Relaxed structures from a DFT study of cyclo[C(C(CH)(CH3))CHCHC(CH2)CHCH] adsorbed on Ru(0001)

They can include metastable forms and reference structures, such as a clean host or a free molecule. Learned potentials proposed many of the starting structures, and made any amorphous part.

A slab (C10H10Ru100), relaxed in rev-vdW-DF2 with the first 50 atoms held:
120
Lattice="13.5531 0 0 -6.7765 11.7373 0 0 0 25" pbc="T T F"
Ru 0 1.565 6
Ru 2.711 1.565 6
Ru 5.421 1.565 6
Ru 8.132 1.565 6
Ru 10.842 1.565 6
Ru -1.355 3.912 6
Ru 1.355 3.912 6
Ru 4.066 3.912 6
Ru 6.777 3.912 6
Ru 9.487 3.912 6
Ru -2.711 6.26 6
Ru 0 6.26 6
Ru 2.711 6.26 6
Ru 5.421 6.26 6
Ru 8.132 6.26 6
Ru -4.066 8.607 6
Ru -1.355 8.607 6
Ru 1.355 8.607 6
Ru 4.066 8.607 6
Ru 6.776 8.607 6
Ru -5.421 10.955 6
Ru -2.711 10.955 6
Ru 0 10.955 6
Ru 2.711 10.955 6
Ru 5.421 10.955 6
Ru 1.355 0.782 8.138
Ru 4.066 0.782 8.138
Ru 6.777 0.782 8.138
Ru 9.487 0.782 8.138
Ru 12.198 0.782 8.138
Ru 0 3.13 8.138
Ru 2.711 3.13 8.138
Ru 5.421 3.13 8.138
Ru 8.132 3.13 8.138
Ru 10.843 3.13 8.138
Ru -1.355 5.477 8.138
Ru 1.355 5.477 8.138
Ru 4.066 5.477 8.138
Ru 6.777 5.477 8.138
Ru 9.487 5.477 8.138
Ru -2.711 7.825 8.138
Ru 0 7.825 8.138
Ru 2.711 7.825 8.138
Ru 5.421 7.825 8.138
Ru 8.132 7.825 8.138
Ru -4.066 10.172 8.138
Ru -1.355 10.172 8.138
Ru 1.355 10.172 8.138
Ru 4.066 10.172 8.138
Ru 6.777 10.172 8.138
Ru 4.061 3.903 10.242
Ru -1.361 8.614 10.248
Ru 0.002 1.56 10.274
Ru 2.713 1.565 10.268
Ru 5.426 1.562 10.279
Ru 8.136 1.567 10.266
Ru 10.844 1.566 10.272
Ru -1.357 3.913 10.273
Ru 1.369 3.907 10.283
Ru 6.779 3.905 10.285
Ru 9.488 3.907 10.275
Ru -2.71 6.258 10.276
Ru -0.005 6.264 10.257
Ru 2.715 6.267 10.295
Ru 5.42 6.259 10.27
Ru 8.133 6.256 10.273
Ru -4.068 8.604 10.276
Ru 1.354 8.608 10.264
Ru 4.067 8.607 10.271
Ru 6.781 8.608 10.281
Ru -5.418 10.952 10.271
Ru -2.707 10.95 10.285
Ru 0.007 10.957 10.279
Ru 2.715 10.953 10.271
Ru 5.424 10.956 10.276
Ru 4.071 0.729 12.332
Ru 1.37 0.79 12.341
Ru 6.788 0.776 12.334
Ru 9.492 0.782 12.338
Ru 12.194 0.784 12.337
Ru 0.004 3.081 12.33
Ru 8.15 3.122 12.338
Ru 10.852 3.132 12.341
Ru -1.39 5.441 12.336
Ru 6.829 5.501 12.332
Ru 9.494 5.472 12.337
Ru -2.74 7.832 12.327
Ru 8.133 7.814 12.339
Ru 5.459 7.852 12.327
Ru -4.078 10.176 12.337
Ru -1.362 10.19 12.339
Ru 1.388 10.218 12.327
Ru 4.096 10.199 12.333
Ru 6.786 10.169 12.339
Ru 2.675 3.076 12.423
Ru 5.482 3.097 12.37
Ru 1.314 5.439 12.383
Ru 4.117 5.476 12.397
Ru -0.047 7.852 12.405
Ru 2.754 7.883 12.454
C 3.988 3.836 13.821
H 4.84 3.132 14.202
C 4.036 5.099 14.537
C 1.531 5.354 14.533
C 2.853 5.95 14.492
C 0.369 6.18 14.462
C 0.46 7.629 14.488
C 1.795 8.22 14.538
C -0.736 8.431 14.469
C 2.96 7.402 14.603
H -0.597 5.729 14.735
H -1.666 7.956 14.8
H -0.647 9.48 14.778
H 1.442 4.328 14.892
H 1.868 9.261 14.87
H 3.885 7.833 14.989
H 6.074 4.845 15.197
C 5.175 5.418 15.474
H 5.447 6.482 15.456
H 4.899 5.155 16.511

A slab (C10H10Ru100), relaxed in rev-vdW-DF2 with the first 50 atoms held:
120
Lattice="13.5531 0 0 -6.7765 11.7373 0 0 0 25" pbc="T T F"
Ru 0 1.565 6
Ru 2.711 1.565 6
Ru 5.421 1.565 6
Ru 8.132 1.565 6
Ru 10.842 1.565 6
Ru -1.355 3.912 6
Ru 1.355 3.912 6
Ru 4.066 3.912 6
Ru 6.777 3.912 6
Ru 9.487 3.912 6
Ru -2.711 6.26 6
Ru 0 6.26 6
Ru 2.711 6.26 6
Ru 5.421 6.26 6
Ru 8.132 6.26 6
Ru -4.066 8.607 6
Ru -1.355 8.607 6
Ru 1.355 8.607 6
Ru 4.066 8.607 6
Ru 6.776 8.607 6
Ru -5.421 10.955 6
Ru -2.711 10.955 6
Ru 0 10.955 6
Ru 2.711 10.955 6
Ru 5.421 10.955 6
Ru 1.355 0.782 8.138
Ru 4.066 0.782 8.138
Ru 6.777 0.782 8.138
Ru 9.487 0.782 8.138
Ru 12.198 0.782 8.138
Ru 0 3.13 8.138
Ru 2.711 3.13 8.138
Ru 5.421 3.13 8.138
Ru 8.132 3.13 8.138
Ru 10.843 3.13 8.138
Ru -1.355 5.477 8.138
Ru 1.355 5.477 8.138
Ru 4.066 5.477 8.138
Ru 6.777 5.477 8.138
Ru 9.487 5.477 8.138
Ru -2.711 7.825 8.138
Ru 0 7.825 8.138
Ru 2.711 7.825 8.138
Ru 5.421 7.825 8.138
Ru 8.132 7.825 8.138
Ru -4.066 10.172 8.138
Ru -1.355 10.172 8.138
Ru 1.355 10.172 8.138
Ru 4.066 10.172 8.138
Ru 6.777 10.172 8.138
Ru 2.7 6.264 10.236
Ru 0 1.567 10.271
Ru 2.71 1.566 10.283
Ru 5.425 1.559 10.287
Ru 8.134 1.563 10.279
Ru 10.847 1.566 10.283
Ru -1.352 3.911 10.273
Ru 1.353 3.919 10.275
Ru 4.054 3.921 10.284
Ru 6.778 3.912 10.272
Ru 9.488 3.915 10.277
Ru -2.707 6.256 10.271
Ru 0 6.255 10.277
Ru 5.415 6.264 10.272
Ru 8.141 6.272 10.273
Ru -4.066 8.611 10.274
Ru -1.352 8.604 10.275
Ru 1.348 8.61 10.274
Ru 4.062 8.608 10.275
Ru 6.78 8.601 10.261
Ru -5.41 10.957 10.265
Ru -2.706 10.959 10.284
Ru 0.005 10.954 10.274
Ru 2.708 10.956 10.278
Ru 5.414 10.962 10.264
Ru 4.073 0.779 12.338
Ru 6.79 0.765 12.341
Ru 9.485 0.781 12.342
Ru 12.184 0.812 12.348
Ru 0.004 3.144 12.342
Ru 2.667 3.115 12.338
Ru 8.178 3.105 12.334
Ru 10.839 3.131 12.341
Ru -1.346 5.471 12.343
Ru 1.375 5.471 12.339
Ru 9.533 5.458 12.333
Ru -2.673 7.809 12.334
Ru -0.001 7.821 12.34
Ru 2.667 7.803 12.322
Ru -3.991 10.171 12.337
Ru -1.351 10.166 12.341
Ru 1.362 10.163 12.339
Ru 3.998 10.179 12.342
Ru 1.376 0.801 12.352
Ru 5.406 3.1 12.37
Ru 4.073 5.442 12.418
Ru 6.806 5.433 12.379
Ru 5.354 7.841 12.376
Ru 8.181 7.819 12.416
Ru 6.778 10.228 12.36
C 5.345 4.841 13.923
H 5.218 3.782 14.336
C 6.811 11.335 14.329
C 5.468 9.202 14.412
C 6.748 9.885 14.448
C 6.469 5.502 14.548
C 6.576 6.966 14.481
C 5.375 7.774 14.52
C 7.946 9.063 14.496
C 7.868 7.636 14.583
H 0.963 0.08 14.678
H 12.689 0.147 14.658
H 4.572 9.792 14.671
H -4.67 9.549 14.796
H 4.457 7.318 14.896
H 8.718 7.091 14.995
H 7.31 3.664 15.302
H 8.422 5.038 15.4
C 7.366 4.745 15.5
H 7.059 4.928 16.545

A slab (C10H10Ru100), relaxed in rev-vdW-DF2 with the first 50 atoms held:
120
Lattice="13.5531 0 0 -6.7765 11.7373 0 0 0 25" pbc="T T F"
Ru 0 1.565 6
Ru 2.711 1.565 6
Ru 5.421 1.565 6
Ru 8.132 1.565 6
Ru 10.842 1.565 6
Ru -1.355 3.912 6
Ru 1.355 3.912 6
Ru 4.066 3.912 6
Ru 6.777 3.912 6
Ru 9.487 3.912 6
Ru -2.711 6.26 6
Ru 0 6.26 6
Ru 2.711 6.26 6
Ru 5.421 6.26 6
Ru 8.132 6.26 6
Ru -4.066 8.607 6
Ru -1.355 8.607 6
Ru 1.355 8.607 6
Ru 4.066 8.607 6
Ru 6.776 8.607 6
Ru -5.421 10.955 6
Ru -2.711 10.955 6
Ru 0 10.955 6
Ru 2.711 10.955 6
Ru 5.421 10.955 6
Ru 1.355 0.782 8.138
Ru 4.066 0.782 8.138
Ru 6.777 0.782 8.138
Ru 9.487 0.782 8.138
Ru 12.198 0.782 8.138
Ru 0 3.13 8.138
Ru 2.711 3.13 8.138
Ru 5.421 3.13 8.138
Ru 8.132 3.13 8.138
Ru 10.843 3.13 8.138
Ru -1.355 5.477 8.138
Ru 1.355 5.477 8.138
Ru 4.066 5.477 8.138
Ru 6.777 5.477 8.138
Ru 9.487 5.477 8.138
Ru -2.711 7.825 8.138
Ru 0 7.825 8.138
Ru 2.711 7.825 8.138
Ru 5.421 7.825 8.138
Ru 8.132 7.825 8.138
Ru -4.066 10.172 8.138
Ru -1.355 10.172 8.138
Ru 1.355 10.172 8.138
Ru 4.066 10.172 8.138
Ru 6.777 10.172 8.138
Ru 8.136 6.244 10.249
Ru -2.699 10.966 10.236
Ru -0.01 1.566 10.274
Ru 2.698 1.57 10.275
Ru 5.426 1.564 10.277
Ru 8.127 1.561 10.28
Ru 10.845 1.564 10.287
Ru -1.354 3.915 10.276
Ru 1.355 3.922 10.271
Ru 4.069 3.92 10.272
Ru 6.775 3.908 10.279
Ru 9.492 3.909 10.284
Ru -2.712 6.251 10.282
Ru 0.003 6.262 10.277
Ru 2.71 6.261 10.271
Ru 5.425 6.269 10.284
Ru -4.068 8.584 10.251
Ru -1.355 8.604 10.274
Ru 1.359 8.608 10.274
Ru 4.077 8.608 10.286
Ru 6.79 8.604 10.265
Ru -5.444 10.97 10.26
Ru 0.004 10.96 10.275
Ru 2.714 10.957 10.28
Ru 5.427 10.953 10.278
Ru 9.503 0.781 12.34
Ru 12.192 0.787 12.343
Ru 0.004 3.136 12.335
Ru 8.137 3.142 12.337
Ru 10.849 3.129 12.344
Ru 2.7 3.186 12.323
Ru 5.424 3.182 12.334
Ru -1.356 5.482 12.34
Ru 1.355 5.486 12.343
Ru 4.074 5.482 12.341
Ru 6.779 5.457 12.333
Ru 9.475 5.474 12.343
Ru -2.712 7.774 12.333
Ru 0.02 7.809 12.334
Ru 2.713 7.822 12.344
Ru -1.355 10.141 12.347
Ru 1.395 10.146 12.335
Ru -4.053 10.155 12.296
Ru 4.053 10.184 12.342
Ru 1.324 0.843 12.355
Ru 4.039 0.833 12.353
Ru 6.784 0.771 12.418
Ru 5.397 7.829 12.354
Ru 8.143 7.819 12.381
Ru 6.798 10.168 12.453
C 7.363 8.73 14.041
C 2.667 0.181 14.366
C -3.191 9.644 14.428
C -4.361 10.484 14.4
C 3.99 0.743 14.505
C -1.83 10.187 14.483
C -1.618 11.624 14.495
C 6.488 0.473 14.582
H 1.826 0.85 14.628
H 6.553 8.237 14.614
C 7.78 9.989 14.569
H -3.327 8.596 14.725
H 4.092 1.749 14.921
H 6.524 1.471 15.036
H -1.069 9.566 14.966
H 0.49 11.544 14.97
H -6.634 11.707 15.615
H 5.971 10.217 15.732
C 6.994 10.614 15.706
H 7.49 10.392 16.669

A slab (C10H10Ru100), relaxed in rev-vdW-DF2 with the first 50 atoms held:
120
Lattice="13.5531 0 0 -6.7765 11.7373 0 0 0 25" pbc="T T F"
Ru 0 1.565 6
Ru 2.711 1.565 6
Ru 5.421 1.565 6
Ru 8.132 1.565 6
Ru 10.842 1.565 6
Ru -1.355 3.912 6
Ru 1.355 3.912 6
Ru 4.066 3.912 6
Ru 6.777 3.912 6
Ru 9.487 3.912 6
Ru -2.711 6.26 6
Ru 0 6.26 6
Ru 2.711 6.26 6
Ru 5.421 6.26 6
Ru 8.132 6.26 6
Ru -4.066 8.607 6
Ru -1.355 8.607 6
Ru 1.355 8.607 6
Ru 4.066 8.607 6
Ru 6.776 8.607 6
Ru -5.421 10.955 6
Ru -2.711 10.955 6
Ru 0 10.955 6
Ru 2.711 10.955 6
Ru 5.421 10.955 6
Ru 1.355 0.782 8.138
Ru 4.066 0.782 8.138
Ru 6.777 0.782 8.138
Ru 9.487 0.782 8.138
Ru 12.198 0.782 8.138
Ru 0 3.13 8.138
Ru 2.711 3.13 8.138
Ru 5.421 3.13 8.138
Ru 8.132 3.13 8.138
Ru 10.843 3.13 8.138
Ru -1.355 5.477 8.138
Ru 1.355 5.477 8.138
Ru 4.066 5.477 8.138
Ru 6.777 5.477 8.138
Ru 9.487 5.477 8.138
Ru -2.711 7.825 8.138
Ru 0 7.825 8.138
Ru 2.711 7.825 8.138
Ru 5.421 7.825 8.138
Ru 8.132 7.825 8.138
Ru -4.066 10.172 8.138
Ru -1.355 10.172 8.138
Ru 1.355 10.172 8.138
Ru 4.066 10.172 8.138
Ru 6.777 10.172 8.138
Ru 4.061 3.903 10.242
Ru -1.363 8.614 10.247
Ru 0.001 1.56 10.274
Ru 2.713 1.565 10.268
Ru 5.426 1.563 10.28
Ru 8.136 1.567 10.266
Ru 10.844 1.566 10.272
Ru -1.357 3.913 10.273
Ru 1.368 3.907 10.282
Ru 6.778 3.905 10.286
Ru 9.488 3.907 10.275
Ru -2.711 6.258 10.277
Ru -0.005 6.263 10.255
Ru 2.714 6.267 10.295
Ru 5.42 6.26 10.27
Ru 8.133 6.256 10.273
Ru -4.069 8.603 10.277
Ru 1.353 8.609 10.264
Ru 4.066 8.607 10.272
Ru 6.78 8.608 10.281
Ru -5.418 10.952 10.271
Ru -2.708 10.95 10.284
Ru 0.006 10.957 10.279
Ru 2.715 10.953 10.271
Ru 5.424 10.955 10.277
Ru 4.07 0.73 12.332
Ru 1.369 0.79 12.341
Ru 6.786 0.777 12.335
Ru 9.491 0.782 12.338
Ru 12.193 0.783 12.337
Ru 0.003 3.079 12.329
Ru 8.149 3.122 12.339
Ru 10.85 3.132 12.341
Ru -1.39 5.439 12.336
Ru 6.827 5.5 12.333
Ru 9.493 5.471 12.337
Ru -2.74 7.833 12.329
Ru 8.132 7.814 12.339
Ru 5.458 7.852 12.327
Ru -4.079 10.176 12.336
Ru -1.363 10.191 12.339
Ru 1.386 10.219 12.328
Ru 4.094 10.197 12.333
Ru 6.785 10.169 12.339
Ru 2.674 3.076 12.423
Ru 5.478 3.1 12.372
Ru 1.312 5.437 12.382
Ru 4.115 5.479 12.395
Ru -0.048 7.851 12.398
Ru 2.749 7.882 12.453
C 3.982 3.845 13.822
H 4.838 3.149 14.206
C 4.017 5.112 14.534
C 1.509 5.347 14.533
C 2.826 5.953 14.492
C 0.34 6.163 14.454
C 0.42 7.614 14.483
C 1.75 8.214 14.537
C -0.781 8.409 14.454
C 2.922 7.406 14.604
H -0.623 5.705 14.722
H -1.711 7.926 14.777
H -0.703 9.457 14.772
H 1.427 4.32 14.891
H 1.815 9.256 14.867
H 3.841 7.843 14.996
H 6.059 4.881 15.191
C 5.153 5.441 15.471
H 5.411 6.51 15.456
H 4.883 5.172 16.507
